Relaxed structures from a DFT study of the L12 Al3Sc(111) / 27.7 O atoms per nm² / L12 Al3Sc(111) junction

They can include metastable forms and reference structures, such as a clean host or a free molecule. Learned potentials proposed many of the starting structures, and made any amorphous part.

The stack (Al90O24Sc30), relaxed in r2SCAN under constraints:
144
Lattice="10.0101 0 0 -5.005 8.669 0 0 0 37" pbc="T T F"
Al 1.668 0 6.5
Sc 6.673 0 6.5
Al -0.834 1.445 6.5
Al 4.171 1.445 6.5
Sc 1.668 2.89 6.5
Al 6.673 2.89 6.5
Al -0.834 4.335 6.5
Al 4.171 4.335 6.5
Sc -3.337 5.779 6.5
Al 1.668 5.779 6.5
Al -0.834 7.224 6.5
Al 4.171 7.224 6.5
Sc 3.337 0 8.859
Al 8.342 0 8.859
Al 0.834 1.445 8.859
Al 5.839 1.445 8.859
Sc -1.668 2.89 8.859
Al 3.337 2.89 8.859
Al 0.834 4.335 8.859
Al 5.839 4.335 8.859
Al -1.668 5.779 8.859
Sc 3.337 5.779 8.859
Al -4.171 7.224 8.859
Al 0.834 7.224 8.859
Al 4.995 0.003 11.247
Al -0.009 2.891 11.25
Sc 5.004 2.893 11.23
Al 2.503 4.346 11.248
Al 7.527 4.3 11.198
Sc -0.004 5.78 11.23
Al 4.967 5.779 11.196
Al -2.483 7.259 11.199
Sc 10.007 0.002 11.258
Al 2.51 1.439 11.253
Al 7.51 1.454 11.251
Al 2.502 7.214 11.253
Sc -3.334 5.774 13.437
Sc 6.659 0.004 13.619
Al 4.157 1.431 13.63
Sc 1.67 2.903 13.619
Al 1.685 5.783 13.628
Al 1.708 0.019 13.683
Al -0.865 1.497 13.694
Al 6.666 2.888 13.657
Al -0.83 4.338 13.658
Al 4.162 4.333 13.658
Al -0.829 7.229 13.657
Al 4.132 7.197 13.684
O 6.639 5.834 15.417
Al 8.293 0 16.014
Al 0.855 1.486 16.013
Al 5.892 1.376 16.06
Al 3.241 2.888 16.06
Al 0.864 4.252 16.059
Al 5.84 4.379 16.139
Al -1.712 5.799 16.139
Al 0.879 7.305 16.06
Al 5.811 7.269 16.129
O 4.984 2.861 16.72
O 0.032 5.782 16.719
O 5.132 0.005 17.157
O 7.439 1.331 17.172
O 2.431 1.563 17.169
O 0.128 2.89 17.171
O 2.43 4.225 17.157
O 7.459 4.414 17.18
O 5.09 5.766 17.234
O -2.538 7.142 17.234
O 2.431 7.343 17.169
Sc 3.344 0.027 18.228
Sc 8.348 2.874 18.218
Sc 3.306 5.784 18.228
Sc 6.672 0.006 18.745
Sc 1.66 2.891 18.745
Sc 6.665 5.79 18.792
O 4.877 0.01 19.814
O 2.56 1.348 19.82
O 7.564 1.557 19.817
O -0.13 2.895 19.817
O 7.564 4.231 19.821
O 2.553 4.448 19.814
O 4.873 5.79 19.846
O 2.554 7.124 19.82
O -2.449 7.342 19.846
O 10.002 0.008 20.321
O 4.998 2.899 20.328
O -0.01 5.788 20.327
Al 1.748 0.013 20.924
Al 4.122 1.378 20.923
Al 9.125 1.528 20.921
Al 6.755 2.894 20.919
Al -0.884 4.263 20.919
Al 4.114 4.417 20.925
Al 1.746 5.786 20.923
Al 4.115 7.159 20.925
Al -0.882 7.312 20.925
Sc 3.329 0.012 23.326
Al 8.311 0.009 23.324
Al 5.843 1.436 23.323
Al 0.836 1.473 23.322
Al 3.305 2.9 23.325
Sc 8.333 2.899 23.322
Al 0.835 4.324 23.322
Al 5.841 4.365 23.324
Al -1.701 5.789 23.326
Sc 3.324 5.788 23.326
Al 5.841 7.214 23.325
Al 0.836 7.254 23.323
Al 5.007 0.01 25.701
Sc 10.002 0.01 25.72
Al 7.494 1.444 25.698
Al 2.489 1.465 25.699
Al 0.001 2.899 25.7
Sc 4.997 2.899 25.72
Al 2.488 4.333 25.699
Al 7.494 4.355 25.698
Sc -0.008 5.789 25.719
Al 5.006 5.789 25.701
Al -2.516 7.223 25.699
Al 2.489 7.244 25.699
Al 1.659 0.01 28.082
Sc 6.664 0.01 28.082
Al 4.161 1.454 28.082
Al 9.166 1.454 28.082
Sc 1.659 2.899 28.082
Al 6.664 2.899 28.082
Al -0.844 4.344 28.082
Al 4.161 4.344 28.082
Al 1.659 5.789 28.082
Sc 6.664 5.789 28.082
Al -0.844 7.234 28.082
Al 4.161 7.234 28.082
Sc 3.327 0.01 30.441
Al 8.332 0.01 30.441
Al 0.825 1.454 30.441
Al 5.83 1.454 30.441
Al 3.327 2.899 30.441
Sc 8.332 2.899 30.441
Al 0.825 4.344 30.441
Al 5.83 4.344 30.441
Al -1.678 5.789 30.441
Sc 3.327 5.789 30.441
Al 0.825 7.234 30.441
Al 5.83 7.234 30.441

The stack (Al90O24Sc30), relaxed in r2SCAN under constraints:
144
Lattice="10.0101 0 0 -5.005 8.669 0 0 0 37" pbc="T T F"
Al 1.668 0 6.5
Sc 6.673 0 6.5
Al -0.834 1.445 6.5
Al 4.171 1.445 6.5
Sc 1.668 2.89 6.5
Al 6.673 2.89 6.5
Al -0.834 4.335 6.5
Al 4.171 4.335 6.5
Sc -3.337 5.779 6.5
Al 1.668 5.779 6.5
Al -0.834 7.224 6.5
Al 4.171 7.224 6.5
Sc 3.337 0 8.859
Al 8.342 0 8.859
Al 0.834 1.445 8.859
Al 5.839 1.445 8.859
Sc -1.668 2.89 8.859
Al 3.337 2.89 8.859
Al 0.834 4.335 8.859
Al 5.839 4.335 8.859
Al -1.668 5.779 8.859
Sc 3.337 5.779 8.859
Al -4.171 7.224 8.859
Al 0.834 7.224 8.859
Sc 0 0 11.235
Al 4.968 0 11.198
Al 7.526 1.479 11.201
Sc 5.004 2.89 11.234
Sc -0.001 5.779 11.234
Al 2.521 7.19 11.201
Al 2.503 1.436 11.256
Al -0.006 2.891 11.254
Al -2.498 4.328 11.256
Al 2.507 4.341 11.256
Al 4.999 5.778 11.254
Al -2.502 7.233 11.256
Sc 6.672 0 13.442
Al 1.698 0 13.641
Sc 1.667 2.891 13.639
Al -0.85 4.308 13.642
Al 4.155 4.361 13.642
Sc 6.673 5.778 13.639
Al -0.826 1.447 13.668
Al 4.162 1.45 13.668
Al 6.671 2.898 13.667
Al 1.666 5.771 13.667
Al -0.843 7.219 13.668
Al 4.179 7.222 13.668
O 6.669 0 15.42
Al 8.316 0 16.148
Al 0.87 1.52 16.07
Al 3.249 2.887 16.071
Al 0.879 4.263 16.071
Al 5.884 4.406 16.071
Al -1.756 5.782 16.071
Al 5.875 7.149 16.07
Al 5.849 1.425 16.152
Al 0.844 7.244 16.152
O 4.983 2.924 16.747
O -0.022 5.745 16.747
O 0.036 0 16.753
O 5.091 0 17.216
O 7.463 1.37 17.208
O 2.434 1.556 17.168
O 0.127 2.89 17.169
O 2.436 4.222 17.176
O 7.441 4.447 17.176
O 5.132 5.779 17.169
O -2.571 7.113 17.168
O 2.458 7.299 17.208
Sc 3.308 0 18.241
Sc -1.657 2.908 18.243
Sc 3.348 5.761 18.243
Sc 6.676 0 18.809
Sc 1.665 2.887 18.766
Sc 6.67 5.782 18.766
O 4.879 0 19.846
O 2.565 1.335 19.814
O 7.571 1.56 19.83
O -0.129 2.899 19.816
O -2.441 4.231 19.832
O 2.564 4.438 19.832
O 4.877 5.77 19.816
O 2.566 7.109 19.83
O -2.44 7.334 19.814
O 5.004 2.887 20.346
O -0.001 5.781 20.346
Al 4.11 1.368 20.93
Al 6.767 2.886 20.93
Al -0.875 4.251 20.931
Al 4.13 4.417 20.931
Al 1.762 5.783 20.93
Al -0.895 7.301 20.93
Al 1.705 0 20.965
Al -0.854 1.488 20.968
Al 4.151 7.181 20.968
Sc 3.343 0 23.341
Al 8.286 0 23.272
Al 5.845 1.428 23.33
Al 0.857 1.492 23.27
Al 3.318 2.89 23.33
Sc 8.334 2.901 23.341
Al 0.841 4.32 23.329
Al 5.846 4.349 23.329
Al -1.687 5.779 23.33
Sc 3.329 5.768 23.341
Al 0.84 7.24 23.33
Al 5.862 7.177 23.27
Al 5.014 0 25.702
Sc 10.008 0 25.675
Al 7.498 1.432 25.695
Al 2.495 1.457 25.695
Al 0.01 2.89 25.697
Sc 5.004 2.89 25.718
Al 2.495 4.323 25.7
Al 7.5 4.346 25.7
Sc -0.001 5.779 25.718
Al 5.015 5.779 25.697
Al -2.51 7.212 25.695
Al 2.493 7.237 25.695
Al 1.665 0 28.074
Sc 6.67 0 28.074
Al 4.168 1.445 28.074
Al 9.173 1.445 28.074
Sc 1.665 2.89 28.074
Al 6.67 2.89 28.074
Al -0.837 4.334 28.074
Al 4.168 4.334 28.074
Al 1.665 5.779 28.074
Sc 6.67 5.779 28.074
Al -0.837 7.224 28.074
Al 4.168 7.224 28.074
Sc 3.333 0 30.434
Al 8.339 0 30.434
Al 0.831 1.445 30.434
Al 5.836 1.445 30.434
Al 3.333 2.89 30.434
Sc 8.339 2.89 30.434
Al 0.831 4.334 30.434
Al 5.836 4.334 30.434
Al -1.672 5.779 30.434
Sc 3.333 5.779 30.434
Al 0.831 7.224 30.434
Al 5.836 7.224 30.434

The stack (Al90O24Sc30), relaxed in r2SCAN under constraints:
144
Lattice="10.0101 0 0 -5.005 8.669 0 0 0 37" pbc="T T F"
Al 1.668 0 6.5
Sc 6.673 0 6.5
Al -0.834 1.445 6.5
Al 4.171 1.445 6.5
Sc 1.668 2.89 6.5
Al 6.673 2.89 6.5
Al -0.834 4.335 6.5
Al 4.171 4.335 6.5
Sc -3.337 5.779 6.5
Al 1.668 5.779 6.5
Al -0.834 7.224 6.5
Al 4.171 7.224 6.5
Sc 3.337 0 8.859
Al 8.342 0 8.859
Al 0.834 1.445 8.859
Al 5.839 1.445 8.859
Sc -1.668 2.89 8.859
Al 3.337 2.89 8.859
Al 0.834 4.335 8.859
Al 5.839 4.335 8.859
Al -1.668 5.779 8.859
Sc 3.337 5.779 8.859
Al -4.171 7.224 8.859
Al 0.834 7.224 8.859
Sc 0.007 0.003 11.236
Al 2.513 1.446 11.224
Al -0.005 2.885 11.217
Sc 5.001 2.886 11.249
Al 2.498 4.349 11.226
Al 7.51 4.311 11.224
Al 4.991 5.781 11.206
Al -2.49 7.233 11.222
Al 2.492 7.229 11.243
Al 4.999 0.004 11.265
Al 7.507 1.437 11.25
Sc -0.005 5.782 11.253
Sc 6.661 5.765 13.548
Al 1.656 0.004 13.59
Al -0.827 1.457 13.629
Sc 1.66 2.899 13.573
Al 6.636 2.868 13.626
Al -0.842 4.338 13.587
Al 4.159 4.32 13.571
Al 4.18 7.238 13.561
Al 4.155 1.434 13.686
Al 1.664 5.782 13.66
Al -0.826 7.204 13.655
Sc 1.663 8.667 13.724
Al 4.789 5.848 15.824
Al 0.92 1.26 15.933
Al 3.402 3.154 15.915
Al 7.483 4.162 15.88
Al 0.562 4.419 15.918
Al -2.516 7.273 15.899
Al 3.441 8.554 15.859
Al 5.877 1.397 16.164
O 6.572 5.728 16.226
Al 0.637 7.369 16.162
O 1.601 2.94 16.295
O 1.823 0.002 16.942
O -0.969 4.192 16.933
O 4.043 4.554 16.909
O -0.609 1.134 17.025
O 4.193 1.97 17.016
O 6.717 2.871 17.01
O 1.244 5.774 17.043
O -1.09 7.03 16.988
O 4.131 7.19 16.969
O 5.723 0.046 17.399
Sc 3.68 0.158 18.083
Sc 8.431 2.678 18.207
Sc 3.113 5.842 18.204
Sc 5.076 3.017 18.622
Sc -0.182 5.773 18.616
Sc -4.878 8.546 18.595
O 1.88 0.025 19.636
O -0.872 4.141 19.644
O 4.064 4.482 19.628
O -0.81 1.441 19.704
O 4.218 1.433 19.7
O 6.856 2.837 19.68
O 1.688 5.788 19.718
O 4.084 7.109 19.658
O -0.831 7.379 19.683
O -3.305 5.771 20.126
O 1.697 2.886 20.17
O 1.719 8.665 20.265
Al 4.973 0.036 20.824
Al 2.605 1.386 20.771
Al -0.037 2.841 20.824
Al -2.434 4.235 20.795
Al 2.52 4.416 20.819
Al 4.932 5.783 20.778
Al -2.421 7.32 20.753
Al 7.613 1.484 20.856
Al 2.538 7.138 20.855
Sc 3.37 0.001 23.177
Al 0.862 1.42 23.189
Al 5.862 1.462 23.211
Sc -1.629 2.887 23.188
Al 3.391 2.884 23.187
Al 5.861 4.309 23.16
Al 0.855 4.351 23.192
Al -1.611 5.781 23.161
Sc 3.373 5.772 23.183
Al -4.146 7.242 23.157
Al 0.853 7.202 23.212
Al 3.398 8.663 23.22
Al -0.793 1.431 25.567
Al 4.208 1.451 25.564
Sc 1.701 2.886 25.58
Al 6.698 2.888 25.566
Al -0.796 4.345 25.561
Al 4.211 4.319 25.559
Sc -3.304 5.776 25.563
Al 1.693 5.776 25.568
Al -0.798 7.211 25.561
Al 4.212 7.23 25.563
Al -3.312 8.664 25.561
Sc 1.701 8.666 25.592
Al 2.538 1.441 27.943
Al 7.543 1.441 27.943
Al 0.036 2.886 27.943
Sc 5.041 2.886 27.943
Al -2.467 4.331 27.943
Al 2.538 4.331 27.943
Sc 0.036 5.776 27.943
Al 5.041 5.776 27.943
Al -2.467 7.221 27.943
Al 2.538 7.221 27.943
Sc -4.969 8.666 27.943
Al 0.036 8.666 27.943
Al 0.87 1.441 30.303
Al 5.875 1.441 30.303
Sc -1.633 2.886 30.303
Al 3.372 2.886 30.303
Al 0.87 4.331 30.303
Al 5.875 4.331 30.303
Al -1.633 5.776 30.303
Sc 3.372 5.776 30.303
Al -4.135 7.221 30.303
Al 0.87 7.221 30.303
Sc -1.633 8.666 30.303
Al 3.372 8.666 30.303

The stack (Al90O24Sc30), relaxed in r2SCAN under constraints:
144
Lattice="10.0101 0 0 -5.005 8.669 0 0 0 37" pbc="T T F"
Al 1.668 0 6.5
Sc 6.673 0 6.5
Al -0.834 1.445 6.5
Al 4.171 1.445 6.5
Sc 1.668 2.89 6.5
Al 6.673 2.89 6.5
Al -0.834 4.335 6.5
Al 4.171 4.335 6.5
Sc -3.337 5.779 6.5
Al 1.668 5.779 6.5
Al -0.834 7.224 6.5
Al 4.171 7.224 6.5
Sc 3.337 0 8.859
Al 8.342 0 8.859
Al 0.834 1.445 8.859
Al 5.839 1.445 8.859
Sc -1.668 2.89 8.859
Al 3.337 2.89 8.859
Al 0.834 4.335 8.859
Al 5.839 4.335 8.859
Al -1.668 5.779 8.859
Sc 3.337 5.779 8.859
Al -4.171 7.224 8.859
Al 0.834 7.224 8.859
Al 2.491 1.45 11.213
Sc 4.992 2.913 11.172
Al -2.502 4.347 11.212
Al 2.497 4.346 11.246
Sc -0.001 5.772 11.242
Al 5 5.79 11.243
Al 2.513 7.204 11.237
Sc -5 8.665 11.241
Al 5.002 0.007 11.265
Al 7.501 1.453 11.268
Al -0.017 2.885 11.253
Al -2.489 7.238 11.257
Al 4.147 1.453 13.541
Al 6.676 2.914 13.537
Al 9.167 1.445 13.629
Sc 1.678 2.878 13.632
Al 4.169 4.339 13.607
Al 1.728 5.743 13.63
Sc -3.329 5.765 13.632
Al -0.833 7.237 13.633
Al 4.173 7.155 13.627
Sc 1.711 8.588 13.639
Al -0.86 4.283 13.666
Al -3.279 8.667 13.663
O 5.725 1.643 14.576
Al 0.877 1.544 16.035
Al 3.207 2.983 16.041
Al 0.842 4.279 16.029
Al 5.841 4.49 16.046
Al -1.764 5.788 16.033
Al -4.116 7.192 16.028
Al 0.907 7.285 16.059
Al 3.254 8.653 16.056
Al 5.835 1.45 16.315
O -0.003 0.028 16.652
O 4.959 2.977 16.704
O -0.015 5.802 16.652
O 7.435 1.379 17.134
O 2.438 1.601 17.143
O 0.118 2.91 17.148
O -2.568 7.129 17.14
O 5.129 0.045 17.212
O 2.406 4.278 17.153
O 7.426 4.459 17.151
O 5.125 5.836 17.154
O 2.435 7.352 17.206
Sc 3.298 0.018 18.201
Sc -1.65 2.921 18.215
Sc 3.349 5.796 18.227
Sc 1.683 2.911 18.74
Sc -3.318 5.794 18.741
Sc 1.69 8.649 18.819
O 2.597 1.342 19.784
O 7.61 1.552 19.787
O -0.102 2.895 19.792
O -2.411 4.234 19.793
O 2.599 4.448 19.799
O 4.909 5.785 19.798
O 2.605 7.118 19.83
O -2.403 7.348 19.783
O 0.042 0.002 20.302
O 5.041 2.898 20.287
O 0.037 5.773 20.291
Al 1.799 0.005 20.904
Al 4.174 1.361 20.896
Al -0.839 1.523 20.904
Al 6.789 2.887 20.907
Al -0.852 4.267 20.905
Al 4.16 4.411 20.904
Al 1.783 5.778 20.923
Al 4.175 7.15 20.922
Al -0.808 7.335 20.874
Sc 3.385 0.002 23.29
Al 8.365 0 23.304
Al 5.901 1.427 23.29
Al 0.892 1.466 23.295
Sc -1.624 2.893 23.298
Al 3.365 2.886 23.294
Al 0.891 4.314 23.296
Al 5.898 4.356 23.293
Al -1.638 5.787 23.292
Sc 3.384 5.775 23.307
Al -4.11 7.205 23.297
Al 0.895 7.242 23.293
Sc 0.049 0.001 25.691
Al 5.063 0.001 25.669
Al 7.55 1.435 25.671
Al 2.547 1.456 25.669
Al 0.057 2.89 25.675
Sc 5.056 2.891 25.688
Al -2.458 4.346 25.673
Al 2.546 4.324 25.675
Sc 0.051 5.78 25.69
Al 5.064 5.78 25.676
Al -2.457 7.216 25.67
Al 2.545 7.236 25.673
Al 1.716 0.001 28.053
Sc 6.721 0.001 28.053
Al -0.787 1.446 28.053
Al 4.219 1.446 28.053
Sc 1.716 2.891 28.053
Al 6.721 2.891 28.053
Al -0.787 4.335 28.053
Al 4.219 4.335 28.053
Sc -3.289 5.78 28.053
Al 1.716 5.78 28.053
Al -0.787 7.225 28.053
Al 4.219 7.225 28.053
Sc 3.384 0.001 30.412
Al 8.389 0.001 30.412
Al 0.882 1.446 30.412
Al 5.887 1.446 30.412
Sc -1.621 2.891 30.412
Al 3.384 2.891 30.412
Al 0.882 4.335 30.412
Al 5.887 4.335 30.412
Al -1.621 5.78 30.412
Sc 3.384 5.78 30.412
Al -4.123 7.225 30.412
Al 0.882 7.225 30.412

The stack (Al90O24Sc30), relaxed in r2SCAN under constraints:
144
Lattice="10.0101 0 0 -5.005 8.669 0 0 0 37" pbc="T T F"
Al 1.668 0 6.5
Sc 6.673 0 6.5
Al -0.834 1.445 6.5
Al 4.171 1.445 6.5
Sc 1.668 2.89 6.5
Al 6.673 2.89 6.5
Al -0.834 4.335 6.5
Al 4.171 4.335 6.5
Sc -3.337 5.779 6.5
Al 1.668 5.779 6.5
Al -0.834 7.224 6.5
Al 4.171 7.224 6.5
Sc 3.337 0 8.859
Al 8.342 0 8.859
Al 0.834 1.445 8.859
Al 5.839 1.445 8.859
Sc -1.668 2.89 8.859
Al 3.337 2.89 8.859
Al 0.834 4.335 8.859
Al 5.839 4.335 8.859
Al -1.668 5.779 8.859
Sc 3.337 5.779 8.859
Al -4.171 7.224 8.859
Al 0.834 7.224 8.859
Al 2.491 1.445 11.239
Al 7.516 1.46 11.244
Al -0.016 2.89 11.232
Sc 5.002 2.883 11.243
Al 7.5 4.323 11.246
Al 2.512 4.351 11.24
Sc -0.003 5.771 11.208
Al 5.001 5.767 11.244
Al -2.501 7.227 11.244
Al 2.511 7.212 11.239
Al 0.004 8.66 11.245
Sc 4.998 8.661 11.21
Al 1.661 0.018 13.586
Al 4.127 1.382 13.598
Al -0.836 1.469 13.596
Sc 1.632 2.933 13.579
Al -0.851 4.32 13.621
Sc -3.329 5.793 13.621
Al 1.691 5.793 13.594
Al -0.815 7.224 13.588
Al 4.163 7.203 13.628
Sc 1.717 8.659 13.594
Al 6.712 2.882 13.67
Al 4.145 4.36 13.669
O 4.158 1.37 15.369
Al 8.267 0.088 16.031
Al 0.893 1.606 16.045
Al 0.959 4.318 16.025
Al -1.695 5.855 16.022
Al -4.082 7.237 16.025
Al 5.806 1.457 16.123
Al 3.376 2.852 16.089
Al 5.935 4.488 16.075
Al 0.94 7.362 16.078
O 0.023 0.08 16.607
O 0.061 5.836 16.608
O 5.111 3.072 16.828
O 7.479 1.399 17.146
O 0.144 2.985 17.122
O 2.488 4.284 17.136
O -2.482 4.55 17.143
O 5.202 5.899 17.144
O -2.509 7.202 17.101
O 2.517 7.384 17.132
O 2.376 1.64 17.225
O 0.233 8.661 17.317
Sc 3.369 0.086 18.166
Sc -1.629 2.962 18.177
Sc 3.411 5.831 18.176
Sc 1.718 2.97 18.736
Sc -3.258 5.863 18.721
Sc 6.766 0.057 18.763
O 2.659 1.418 19.804
O 7.65 1.624 19.795
O -0.069 2.959 19.777
O -2.374 4.3 19.783
O 2.648 4.513 19.787
O 4.966 5.844 19.782
O 2.663 7.175 19.784
O -2.345 7.42 19.757
O 0.093 0.071 20.285
O 5.089 2.966 20.298
O 0.083 5.844 20.274
Al 1.854 0.079 20.879
Al 4.243 1.411 20.866
Al -0.796 1.59 20.882
Al 6.838 2.956 20.888
Al -0.81 4.335 20.875
Al 4.207 4.479 20.879
Al 1.836 5.853 20.883
Al 4.224 7.214 20.88
Al -0.761 7.404 20.863
Sc 3.43 0.066 23.284
Al 8.411 0.07 23.285
Al 0.94 1.535 23.281
Al 5.945 1.497 23.285
Sc -1.576 2.963 23.287
Al 3.414 2.952 23.286
Al 0.94 4.383 23.277
Al 5.943 4.423 23.285
Sc 3.431 5.846 23.287
Al -1.592 5.854 23.277
Al -4.066 7.273 23.279
Al 0.943 7.31 23.278
Sc 0.095 0.069 25.678
Al 5.11 0.069 25.657
Al 2.593 1.523 25.657
Al 7.597 1.503 25.658
Al 0.105 2.959 25.659
Sc 5.102 2.96 25.682
Al -2.411 4.414 25.66
Al 2.593 4.394 25.66
Sc 0.097 5.848 25.677
Al 5.11 5.849 25.66
Al -2.412 7.283 25.656
Al 2.592 7.304 25.657
Al 1.763 0.069 28.04
Sc 6.768 0.069 28.04
Al -0.739 1.514 28.04
Al 4.266 1.514 28.04
Sc 1.763 2.959 28.04
Al 6.768 2.959 28.04
Al -0.739 4.404 28.04
Al 4.266 4.404 28.04
Sc -3.242 5.849 28.04
Al 1.763 5.849 28.04
Al -0.739 7.293 28.04
Al 4.266 7.293 28.04
Sc 3.432 0.069 30.4
Al 8.437 0.069 30.4
Al 0.929 1.514 30.4
Al 5.934 1.514 30.4
Sc -1.573 2.959 30.4
Al 3.432 2.959 30.4
Al 0.929 4.404 30.4
Al 5.934 4.404 30.4
Al -1.573 5.849 30.4
Sc 3.432 5.849 30.4
Al -4.076 7.293 30.4
Al 0.929 7.293 30.4

The stack (Al90O24Sc30), relaxed in r2SCAN under constraints:
144
Lattice="10.0101 0 0 -5.005 8.669 0 0 0 37" pbc="T T F"
Al 1.668 0 6.5
Sc 6.673 0 6.5
Al -0.834 1.445 6.5
Al 4.171 1.445 6.5
Sc 1.668 2.89 6.5
Al 6.673 2.89 6.5
Al -0.834 4.335 6.5
Al 4.171 4.335 6.5
Sc -3.337 5.779 6.5
Al 1.668 5.779 6.5
Al -0.834 7.224 6.5
Al 4.171 7.224 6.5
Sc 3.337 0 8.859
Al 8.342 0 8.859
Al 0.834 1.445 8.859
Al 5.839 1.445 8.859
Sc -1.668 2.89 8.859
Al 3.337 2.89 8.859
Al 0.834 4.335 8.859
Al 5.839 4.335 8.859
Al -1.668 5.779 8.859
Sc 3.337 5.779 8.859
Al -4.171 7.224 8.859
Al 0.834 7.224 8.859
Al 4.971 -0.001 11.235
Al 2.496 1.437 11.24
Al 7.505 1.446 11.222
Al -0.009 2.88 11.236
Al 2.505 4.338 11.239
Al 7.521 4.308 11.241
Sc -0.002 5.78 11.214
Al 5 5.772 11.24
Al -2.507 7.228 11.225
Al 2.51 7.21 11.241
Sc 4.997 8.654 11.218
Sc 5.002 2.886 11.284
Al 1.671 0.004 13.602
Sc 6.624 0 13.568
Al -0.836 1.451 13.578
Sc 1.662 2.891 13.602
Al -0.825 4.302 13.606
Sc -3.293 5.788 13.58
Al 1.703 5.783 13.583
Al -0.861 7.252 13.611
Al 4.11 1.43 13.716
Al 6.738 2.883 13.657
Al 4.159 4.403 13.654
Al 4.216 7.251 13.734
Al 3.075 8.547 15.848
Al 3.409 3.029 16.04
Al 1.032 4.248 16.024
Al 5.868 4.418 15.959
Al -1.671 5.541 16.029
Al 0.794 7.256 16.015
Al 5.639 1.33 16.081
Al 0.503 1.497 16.128
Al -3.794 7.169 16.113
O 0.073 5.683 16.525
O 1.349 0.118 16.877
O 8.929 1.015 16.857
O 7.443 4.259 17.037
O -0.05 8.492 17.028
O 2.549 4.418 17.052
O 5.236 5.877 17.14
O 2.357 7.372 17.11
O 0.345 3.011 17.186
O -2.292 6.777 17.204
O 3.181 1.972 17.469
O 6.541 1.727 17.56
Sc 3.139 0.019 18.015
Sc 8.299 2.62 18.03
Sc 3.396 5.866 18.15
Sc 6.53 0.027 18.684
Sc 1.804 2.899 18.706
Sc -3.268 5.662 18.704
O 2.471 1.262 19.837
O 7.617 1.418 19.834
O -0.085 2.787 19.775
O 7.584 4.112 19.753
O 2.603 4.447 19.766
O 4.906 5.731 19.776
O 2.565 7.091 19.76
O -2.494 7.25 19.793
O -0.19 8.619 19.767
O 4.997 2.827 20.302
O -0.004 5.718 20.251
O 4.999 8.577 20.309
Al 4.073 1.311 20.813
Al -0.834 1.452 20.83
Al 6.776 2.788 20.81
Al -0.849 4.156 20.775
Al 4.154 4.375 20.844
Al 1.757 5.759 20.824
Al -0.911 7.236 20.798
Al 4.111 7.087 20.854
Al -3.271 8.575 20.857
Al 0.84 1.397 23.279
Al 5.851 1.364 23.262
Al 3.311 2.823 23.264
Sc 8.344 2.831 23.272
Al 0.842 4.252 23.251
Al 5.853 4.292 23.263
Al -1.69 5.713 23.255
Sc 3.333 5.718 23.271
Al 5.849 7.143 23.283
Al 0.842 7.184 23.251
Sc -1.667 8.601 23.278
Al 3.316 8.61 23.284
Al 2.498 1.39 25.643
Al 7.502 1.375 25.641
Al 0.009 2.827 25.64
Al 2.495 4.261 25.638
Al 7.503 4.28 25.639
Al 5.013 5.715 25.643
Al -2.507 7.15 25.641
Al 2.496 7.171 25.64
Al 0.009 8.606 25.641
Sc 5.004 2.827 25.665
Sc 0 5.717 25.662
Sc 5.005 8.605 25.679
Al 4.17 1.381 28.027
Al 9.175 1.381 28.027
Sc 1.667 2.826 28.027
Al 6.672 2.826 28.027
Al -0.835 4.271 28.027
Al 4.17 4.271 28.027
Al 1.667 5.716 28.027
Sc 6.672 5.716 28.027
Al -0.835 7.161 28.027
Al 4.17 7.161 28.027
Al -3.338 8.605 28.027
Sc 1.667 8.605 28.027
Al 0.833 1.381 30.386
Al 5.838 1.381 30.386
Al 3.336 2.826 30.386
Sc 8.341 2.826 30.386
Al 0.833 4.271 30.386
Al 5.838 4.271 30.386
Al -1.669 5.716 30.386
Sc 3.336 5.716 30.386
Al 0.833 7.161 30.386
Al 5.838 7.161 30.386
Sc -1.669 8.605 30.386
Al 3.336 8.605 30.386
